Relaxed structures from a DFT study of Mg on Ga's site at the As core of the Lomer edge dislocation in GaAs (F-43m)

They can include metastable forms and reference structures, such as a clean host or a free molecule. Learned potentials proposed many of the starting structures, and made any amorphous part.

The defect in the dipole's cell (As280Ga279Mg, charge +1), relaxed in r2SCAN:
560
Lattice="19.9079 -20.1493 -2.0116 19.9108 20.1493 1.9971 0 0 16.0337" pbc="T T T"
Ga 19.958 -18 -0.01
As 22.051 -16.564 -0.013
As 18.086 -16.499 -0.011
Ga 24.445 -12.285 -0.012
Ga 20.455 -12.247 -0.012
Ga 16.557 -12.14 -0.011
Ga 12.637 -11.976 -0.008
As 26.518 -10.887 -0.011
As 18.542 -10.752 -0.011
As 22.466 -10.812 -0.012
As 10.619 -10.67 -0.005
As 14.645 -10.674 -0.01
Ga 8.621 -6.673 -0.001
Ga 12.604 -6.674 -0.01
Ga 16.514 -6.563 -0.011
Ga 20.387 -6.477 -0.011
Ga 24.403 -6.464 -0.01
Ga 28.508 -6.382 -0.034
Ga 32.55 -6.383 -0.034
As 10.617 -5.366 -0.004
As 6.716 -5.226 -0.001
As 14.514 -5.225 -0.007
As 18.369 -5.036 -0.008
As 22.33 -5.027 -0.008
As 26.374 -4.974 -0.003
As 34.682 -4.975 -0.005
As 30.529 -4.899 -0.021
Ga 9.391 -1.245 -0.005
Ga 11.825 -1.248 -0.001
Ga 5.549 -0.824 -0.003
Ga 15.674 -0.824 -0.005
Ga 1.543 -0.741 -0.003
Ga 19.69 -0.741 -0.008
Ga 23.721 -0.697 -0.008
Ga 37.336 -0.696 -0.016
Ga 27.758 -0.601 -0.004
Ga 33.303 -0.599 -0.008
As 19.563 -19.397 1.994
Ga 18.303 -15.088 1.994
Ga 22.268 -15.141 1.992
As 20.339 -13.668 1.992
As 24.354 -13.741 1.991
As 16.481 -13.515 1.994
Ga 18.548 -9.36 1.993
Ga 22.475 -9.365 1.992
Ga 26.521 -9.389 1.993
Ga 30.528 -9.395 1.993
Ga 10.617 -9.329 1.998
Ga 14.64 -9.33 1.993
As 8.606 -8.014 2.003
As 12.631 -8.015 1.995
As 16.591 -7.931 1.994
As 20.485 -7.9 1.994
As 24.478 -7.928 1.993
As 28.52 -7.871 1.993
Ga 10.606 -4.036 1.999
Ga 6.834 -3.866 2.005
Ga 14.387 -3.865 1.995
Ga 18.161 -3.626 1.995
Ga 22.121 -3.595 1.995
Ga 26.199 -3.494 1.994
Ga 34.86 -3.494 1.991
Mg 30.533 -3.227 1.991
As 8.784 -2.521 1.997
As 12.437 -2.522 2.006
As 5.115 -2.215 2.001
As 16.111 -2.213 2
As 20.041 -2.144 1.998
As 24.031 -2.113 1.996
As 37.025 -2.113 1.989
As 28.115 -1.954 1.994
As 32.946 -1.951 1.99
Ga 8.188 1.906 1.998
Ga 13.033 1.903 2.004
Ga 4.06 2.098 2
Ga 17.169 2.094 2.001
Ga 21.186 2.147 1.999
Ga 25.119 2.219 1.997
Ga 35.94 2.221 1.988
Ga 28.8 2.675 1.993
Ga 32.26 2.676 1.991
As 10.615 3.101 2.001
As 6.246 3.462 1.998
As 14.984 3.455 2.005
As 19.092 3.58 2.003
As 23.061 3.647 2
As 26.776 3.934 1.995
As 34.283 3.935 1.989
As 30.529 4.28 1.992
Ga 8.607 7.718 2
Ga 12.63 7.717 2.001
Ga 16.698 7.859 2.003
Ga 20.689 7.898 2.002
Ga 24.589 8.008 1.998
Ga 28.51 8.172 1.994
As 10.618 9.239 2.002
As 14.627 9.26 2.002
As 18.678 9.331 2.003
As 22.603 9.393 2
As 26.503 9.474 1.998
Ga 24.628 13.583 1.999
Ga 16.745 13.684 2.001
Ga 20.758 13.67 1.999
As 18.816 15.121 1.999
As 22.774 15.11 1.997
Ga 19.956 -18.001 3.999
As 22.049 -16.564 3.996
As 18.086 -16.498 4.001
Ga 24.445 -12.285 3.995
Ga 20.455 -12.247 3.997
Ga 16.556 -12.14 3.998
Ga 12.637 -11.976 4.001
As 26.518 -10.887 3.996
As 18.542 -10.752 3.998
As 22.465 -10.812 3.996
As 10.619 -10.669 4.003
As 14.644 -10.674 3.998
Ga 8.621 -6.673 4.007
Ga 12.604 -6.674 3.999
Ga 16.514 -6.563 3.998
Ga 20.387 -6.477 3.998
Ga 24.403 -6.464 3.996
Ga 28.508 -6.382 4.019
Ga 32.55 -6.383 4.019
As 10.617 -5.367 4.004
As 6.716 -5.226 4.008
As 14.514 -5.225 4.002
As 18.369 -5.036 4
As 22.33 -5.027 3.998
As 26.374 -4.974 3.99
As 34.682 -4.975 3.988
As 30.529 -4.898 4.005
Ga 9.392 -1.245 4.003
Ga 11.825 -1.248 4.008
Ga 5.549 -0.824 4.006
Ga 15.674 -0.824 4.004
Ga 1.543 -0.741 4.007
Ga 19.69 -0.741 4.002
Ga 23.721 -0.697 4
Ga 37.336 -0.695 3.993
Ga 27.758 -0.601 3.992
Ga 33.303 -0.599 3.989
As 7.746 0.522 4.001
As 13.48 0.518 4.01
As 3.678 0.696 4.004
As 17.553 0.693 4.006
As 21.581 0.75 4.004
As 25.593 0.846 4.012
As 35.466 0.849 4.003
As 29.281 1.335 3.997
As 31.778 1.336 3.995
Ga 10.617 4.633 4.005
Ga 6.411 4.908 4.003
Ga 14.819 4.903 4.008
Ga 18.874 5.003 4.007
Ga 22.843 5.058 4.005
Ga 26.681 5.304 3.999
Ga 34.378 5.306 3.993
Ga 30.53 5.577 3.996
As 8.586 6.21 4.004
As 12.649 6.208 4.006
As 16.788 6.402 4.008
As 20.806 6.475 4.007
As 24.666 6.633 4.002
As 28.519 6.84 3.998
As 32.539 6.841 3.994
Ga 14.626 10.759 4.005
Ga 18.671 10.78 4.006
Ga 22.596 10.786 4.005
Ga 26.504 10.819 4.002
As 16.668 12.219 4.004
As 20.659 12.246 4.003
As 24.553 12.215 4.003
As 12.628 12.277 4.004
Ga 22.979 16.521 4.001
Ga 19.026 16.554 4.001
As 21.102 18.005 3.999
As 19.55 -19.401 6.002
Ga 18.302 -15.089 6.005
Ga 22.266 -15.142 6
As 20.338 -13.668 6.001
As 24.353 -13.742 5.999
As 16.48 -13.515 6.003
Ga 18.547 -9.36 6.002
Ga 22.473 -9.366 6
Ga 26.509 -9.404 6.007
Ga 10.617 -9.328 6.007
Ga 14.64 -9.33 6.002
As 8.606 -8.014 6.012
As 12.631 -8.015 6.004
As 16.59 -7.931 6.003
As 20.484 -7.9 6.003
As 24.476 -7.93 6
As 28.507 -7.896 6.008
Ga 10.605 -4.036 6.008
Ga 6.83 -3.865 6.013
Ga 14.389 -3.864 6.004
Ga 18.17 -3.626 6.003
Ga 22.143 -3.596 6.001
Ga 26.236 -3.522 5.992
Ga 34.822 -3.522 5.99
Ga 30.531 -3.43 5.984
As 8.783 -2.521 6.005
As 12.438 -2.522 6.015
As 5.109 -2.215 6.009
As 16.116 -2.214 6.008
As 20.055 -2.146 6.005
As 24.065 -2.115 6.002
As 36.989 -2.115 5.995
As 28.225 -2.021 5.986
As 32.832 -2.021 5.982
Ga 8.187 1.905 6.007
Ga 13.034 1.903 6.012
Ga 4.059 2.098 6.009
Ga 17.17 2.094 6.01
Ga 21.188 2.146 6.009
Ga 25.119 2.218 6.014
Ga 35.941 2.221 6.005
Ga 28.798 2.679 5.994
Ga 32.261 2.68 5.993
As 10.615 3.1 6.009
As 6.245 3.462 6.006
As 14.985 3.455 6.013
As 19.093 3.579 6.012
As 23.061 3.647 6.012
As 26.774 3.936 6.004
As 34.285 3.936 5.999
As 30.529 4.281 6.001
Ga 8.607 7.718 6.009
Ga 12.63 7.718 6.01
Ga 16.698 7.86 6.011
Ga 20.689 7.897 6.011
Ga 24.59 8.008 6.007
Ga 28.511 8.173 6.002
As 10.619 9.239 6.008
As 14.627 9.26 6.009
As 18.679 9.331 6.01
As 22.603 9.393 6.009
As 26.504 9.474 6.006
Ga 24.628 13.584 6.008
Ga 16.745 13.684 6.007
Ga 20.758 13.67 6.008
As 18.816 15.121 6.004
As 22.774 15.11 6.005
Ga 19.95 -18.003 8.006
As 22.045 -16.567 8.003
As 18.075 -16.507 8.005
Ga 24.441 -12.291 8.006
Ga 20.455 -12.246 8.004
Ga 16.556 -12.139 8.006
Ga 12.637 -11.974 8.009
As 26.514 -10.896 8.008
As 18.541 -10.752 8.006
As 22.465 -10.812 8.004
As 10.619 -10.668 8.012
As 14.644 -10.673 8.007
Ga 8.621 -6.673 8.016
Ga 12.605 -6.674 8.007
Ga 16.514 -6.562 8.007
Ga 20.387 -6.477 8.006
Ga 24.396 -6.471 8.004
Ga 28.477 -6.389 8.004
Ga 32.58 -6.39 8.004
As 10.616 -5.366 8.013
As 6.715 -5.226 8.016
As 14.514 -5.225 8.01
As 18.37 -5.036 8.008
As 22.332 -5.026 8.007
As 26.368 -4.975 8.003
As 34.688 -4.977 8
As 30.528 -4.862 8.02
Ga 9.391 -1.244 8.011
Ga 11.825 -1.247 8.016
Ga 5.544 -0.825 8.014
Ga 15.679 -0.825 8.012
Ga 1.533 -0.743 8.014
Ga 19.699 -0.743 8.01
Ga 23.741 -0.7 8.006
Ga 37.316 -0.699 7.999
Ga 27.831 -0.633 7.995
Ga 33.228 -0.632 7.991
As 7.743 0.521 8.009
As 13.483 0.517 8.018
As 3.672 0.694 8.012
As 17.559 0.691 8.014
As 21.593 0.746 8.011
As 25.629 0.823 8.008
As 35.429 0.825 7.999
As 29.285 1.344 8.002
As 31.773 1.344 8.001
Ga 10.617 4.631 8.014
Ga 6.41 4.907 8.011
Ga 14.821 4.902 8.016
Ga 18.875 5.002 8.015
Ga 22.844 5.057 8.016
Ga 26.683 5.306 8.007
Ga 34.376 5.307 8.002
Ga 30.53 5.577 8.005
As 8.585 6.207 8.012
As 12.649 6.206 8.014
As 16.789 6.401 8.016
As 20.807 6.475 8.016
As 24.667 6.633 8.011
As 28.52 6.841 8.008
As 32.538 6.842 8.003
Ga 10.62 10.742 8.016
Ga 14.638 10.743 8.02
Ga 18.673 10.779 8.014
Ga 22.597 10.786 8.013
Ga 26.504 10.819 8.011
As 16.67 12.217 8.011
As 20.66 12.245 8.012
As 24.554 12.216 8.012
As 12.64 12.252 8.019
Ga 22.969 16.522 8.009
Ga 19.003 16.553 8.008
As 21.087 18.003 8.007
As 19.55 -19.401 10.01
Ga 18.302 -15.09 10.006
Ga 22.264 -15.145 10.007
As 20.337 -13.669 10.007
As 24.35 -13.747 10.007
As 16.48 -13.515 10.01
Ga 18.547 -9.36 10.01
Ga 22.472 -9.368 10.009
Ga 26.51 -9.401 10.009
Ga 10.617 -9.328 10.016
Ga 14.64 -9.33 10.01
As 8.606 -8.014 10.02
As 12.631 -8.014 10.013
As 16.591 -7.93 10.011
As 20.485 -7.899 10.011
As 24.476 -7.93 10.01
As 28.515 -7.884 10.01
Ga 10.605 -4.036 10.016
Ga 6.829 -3.865 10.022
Ga 14.39 -3.864 10.012
Ga 18.172 -3.626 10.012
Ga 22.147 -3.597 10.012
Ga 26.238 -3.526 10.01
Ga 34.82 -3.527 10.008
Ga 30.53 -3.371 10.009
As 8.782 -2.521 10.013
As 12.438 -2.522 10.023
As 5.107 -2.216 10.017
As 16.118 -2.214 10.017
As 20.059 -2.146 10.014
As 24.071 -2.116 10.013
As 36.983 -2.116 10.006
As 28.231 -2.022 10.011
As 32.826 -2.021 10.008
Ga 8.185 1.904 10.014
Ga 13.036 1.901 10.02
Ga 4.055 2.096 10.016
Ga 17.174 2.092 10.017
Ga 21.194 2.143 10.015
Ga 25.134 2.203 10.014
Ga 35.925 2.206 10.004
Ga 28.796 2.677 10.009
Ga 32.262 2.677 10.008
As 10.615 3.098 10.017
As 6.243 3.46 10.013
As 14.987 3.453 10.021
As 19.098 3.577 10.019
As 23.071 3.639 10.017
As 26.774 3.935 10.012
As 34.283 3.936 10.006
As 30.529 4.278 10.009
Ga 8.605 7.712 10.018
Ga 12.631 7.711 10.019
Ga 16.703 7.854 10.022
Ga 20.689 7.898 10.019
Ga 24.591 8.008 10.015
Ga 28.511 8.174 10.011
As 10.619 9.232 10.018
As 14.631 9.251 10.021
As 18.679 9.331 10.019
As 22.604 9.393 10.017
As 26.504 9.475 10.015
Ga 24.627 13.584 10.016
Ga 16.752 13.677 10.015
Ga 20.757 13.67 10.016
As 18.813 15.121 10.013
As 22.772 15.11 10.014
Ga 19.955 -18.002 12.013
As 22.048 -16.565 12.012
As 18.085 -16.499 12.009
Ga 24.441 -12.291 12.01
Ga 20.454 -12.248 12.012
Ga 16.556 -12.14 12.014
Ga 12.637 -11.976 12.017
As 26.514 -10.896 12.01
As 18.541 -10.752 12.014
As 22.464 -10.813 12.012
As 10.619 -10.669 12.02
As 14.644 -10.675 12.014
Ga 8.621 -6.673 12.024
Ga 12.605 -6.673 12.016
Ga 16.514 -6.562 12.015
Ga 20.387 -6.477 12.015
Ga 24.396 -6.471 12.016
Ga 28.477 -6.389 12.015
Ga 32.58 -6.39 12.015
As 10.616 -5.366 12.021
As 6.715 -5.226 12.024
As 14.514 -5.224 12.018
As 18.37 -5.036 12.017
As 22.332 -5.026 12.017
As 26.368 -4.975 12.018
As 34.688 -4.977 12.016
As 30.529 -4.862 11.999
Ga 9.391 -1.244 12.02
Ga 11.825 -1.247 12.024
Ga 5.544 -0.825 12.022
Ga 15.679 -0.825 12.02
Ga 1.533 -0.743 12.023
Ga 19.699 -0.743 12.019
Ga 23.741 -0.7 12.019
Ga 37.316 -0.699 12.011
Ga 27.831 -0.633 12.027
Ga 33.228 -0.632 12.023
As 7.743 0.521 12.018
As 13.483 0.517 12.027
As 3.671 0.694 12.021
As 17.559 0.691 12.023
As 21.593 0.747 12.02
As 25.629 0.823 12.019
As 35.429 0.825 12.01
As 29.285 1.344 12.016
As 31.774 1.344 12.015
Ga 10.617 4.628 12.021
Ga 6.409 4.904 12.019
Ga 14.822 4.9 12.024
Ga 18.878 5 12.022
Ga 22.844 5.056 12.017
Ga 26.683 5.305 12.016
Ga 34.376 5.307 12.01
Ga 30.53 5.577 12.012
As 8.585 6.204 12.02
As 12.65 6.202 12.022
As 16.792 6.396 12.024
As 20.808 6.474 12.022
As 24.667 6.632 12.019
As 28.52 6.841 12.014
As 32.538 6.842 12.01
Ga 10.62 10.74 12.021
Ga 14.637 10.747 12.022
Ga 18.673 10.777 12.023
Ga 22.597 10.786 12.021
Ga 26.504 10.819 12.019
As 16.67 12.216 12.021
As 20.659 12.246 12.02
As 24.553 12.216 12.02
As 12.632 12.264 12.021
Ga 22.966 16.522 12.018
Ga 18.998 16.552 12.018
As 21.083 18.002 12.016
As 19.563 -19.398 14.018
Ga 18.303 -15.089 14.017
Ga 22.267 -15.142 14.017
As 20.338 -13.668 14.016
As 24.354 -13.742 14.016
As 16.481 -13.515 14.019
Ga 18.547 -9.36 14.018
Ga 22.472 -9.367 14.017
Ga 26.509 -9.405 14.012
Ga 10.617 -9.329 14.024
Ga 14.64 -9.33 14.018
As 8.606 -8.015 14.028
As 12.631 -8.015 14.02
As 16.59 -7.931 14.019
As 20.484 -7.9 14.019
As 24.476 -7.93 14.02
As 28.507 -7.896 14.011
Ga 10.605 -4.036 14.025
Ga 6.83 -3.865 14.03
Ga 14.389 -3.864 14.02
Ga 18.17 -3.626 14.021
Ga 22.143 -3.596 14.022
Ga 26.236 -3.522 14.029
Ga 34.822 -3.522 14.026
Ga 30.531 -3.43 14.034
As 8.783 -2.521 14.022
As 12.438 -2.522 14.031
As 5.109 -2.215 14.026
As 16.117 -2.214 14.025
As 20.055 -2.146 14.023
As 24.065 -2.115 14.023
As 36.989 -2.115 14.016
As 28.225 -2.021 14.036
As 32.832 -2.021 14.033
Ga 8.187 1.904 14.023
Ga 13.034 1.902 14.029
Ga 4.058 2.097 14.024
Ga 17.171 2.093 14.025
Ga 21.188 2.145 14.022
Ga 25.119 2.218 14.014
Ga 35.941 2.221 14.004
Ga 28.798 2.679 14.025
Ga 32.261 2.68 14.024
As 10.615 3.099 14.026
As 6.245 3.461 14.023
As 14.985 3.453 14.03
As 19.094 3.578 14.028
As 23.061 3.647 14.021
As 26.774 3.935 14.019
As 34.284 3.936 14.014
As 30.529 4.281 14.016
Ga 8.605 7.712 14.023
Ga 12.631 7.711 14.025
Ga 16.703 7.854 14.025
Ga 20.69 7.896 14.026
Ga 24.59 8.007 14.023
Ga 28.511 8.172 14.019
As 10.618 9.232 14.024
As 14.631 9.251 14.023
As 18.68 9.33 14.027
As 22.604 9.393 14.025
As 26.504 9.474 14.023
Ga 24.627 13.584 14.024
Ga 16.752 13.677 14.026
Ga 20.757 13.67 14.024
As 18.813 15.121 14.024
As 22.772 15.11 14.022
As 7.746 0.522 16.026
As 13.48 0.518 16.035
As 3.678 0.696 16.029
As 17.553 0.692 16.031
As 21.581 0.75 16.028
As 25.593 0.846 16.016
As 35.466 0.849 16.006
As 29.281 1.335 16.022
As 31.778 1.336 16.021
Ga 10.617 4.631 16.03
Ga 6.41 4.907 16.027
Ga 14.82 4.902 16.033
Ga 18.874 5.003 16.031
Ga 22.843 5.057 16.028
Ga 26.681 5.304 16.025
Ga 34.378 5.306 16.018
Ga 30.53 5.577 16.022
As 8.585 6.208 16.03
As 12.649 6.206 16.031
As 16.788 6.401 16.034
As 20.806 6.475 16.031
As 24.666 6.633 16.028
As 28.519 6.84 16.023
As 32.539 6.841 16.019
Ga 10.62 10.741 16.026
Ga 14.638 10.743 16.024
Ga 18.673 10.778 16.031
Ga 22.597 10.786 16.029
Ga 26.504 10.819 16.027
As 16.67 12.216 16.031
As 20.66 12.245 16.028
As 24.554 12.215 16.028
As 12.64 12.252 16.023
Ga 22.969 16.522 16.027
Ga 19.003 16.553 16.029
As 21.087 18.003 16.025
